AgHg2InS4 (I-42m)

This crystal was modelled from AgZn2InS4 (I-42m; itself a constructed crystal) by replacing Zn by Hg.

r2SCAN: meta-GGA DFT (our DFT code), gave the structure
HSE06: hybrid DFT (VASP), at the r2SCAN geometry

Computing times, on virtual CPUs of a shared AMD EPYC server
Method | k-points | One run
r2SCAN (our DFT code) | 6×6×6 | 72 s on 1 CPU
r2SCAN+D3(BJ) (our DFT code) | 6×6×6 | 48 s on 1 CPU
mTASK (VASP) | 6×6×6 | not given
HSE06 (VASP) | 3×3×3 | not given
HSE12s (VASP) | 3×3×3 | not given
One run is the wall time to compute the 8-atom cell from scratch, at fixed geometry with those k-points, plus any analysis of its bands, orbitals and charges, which differs between methods.

Spin-orbit coupling is left out of the properties listed below, though the crystal holds Hg. The formation energy's elemental references include the S8 molecule. For the thermal conductivity, force constants were fitted to randomly displaced supercells, with k-meshes of their own, for the phonons' Boltzmann equation with three-phonon, four-phonon and isotope scattering. The crystal is perfect, ordered and at its 0 K volume, and conduction and scattering by electrons are left out. With r2SCAN or PBEsol, half of about 90 measured crystals came within a fifth and nine in ten within a factor of 2, not counting the softest and most anharmonic, for which no value is given. Heat that tunnels between modes is added, by Wigner's formula. Where a gap was too narrow for Born charges, long-range dipole forces are left out, which in tests changed a value by up to about 10%.

data_AgHg2InS4
_symmetry_space_group_name_H-M 'I-42m'
_symmetry_Int_Tables_number 121
_cell_length_a 5.91
_cell_length_b 5.91
_cell_length_c 11.597
_cell_angle_alpha 90
_cell_angle_beta 90
_cell_angle_gamma 90
loop_
_atom_site_label
_atom_site_fract_x
_atom_site_fract_y
_atom_site_fract_z
S1 0.255 0.255 0.1211
Hg1 0 0.5 0.25
Ag1 0 0 0
In1 0 0 0.5

Band gap (eV): r2SCAN gives 0.25, HSE06 gives 0.90
Formation energy (eV/atom): r2SCAN gives −0.410
Volume per atom (Å³): r2SCAN gives 25.32
Mean lattice thermal conductivity at 300 K (W/(m K)): r2SCAN gives 0.58

The r2SCAN gap is so narrow that the bands may be crossed or inverted. PBEsol in our DFT code disagrees on the mean lattice thermal conductivity at 300 K, giving 1.01 W/(m K). Local-orbital WC in the program SIESTA disagrees on the band gap, giving 0.00 eV.

At 0 K, r2SCAN finds no imaginary vibration at the zone centre, though the machine-learned potential PET-MAD-S 1.6 finds a vibration that is very soft or unstable.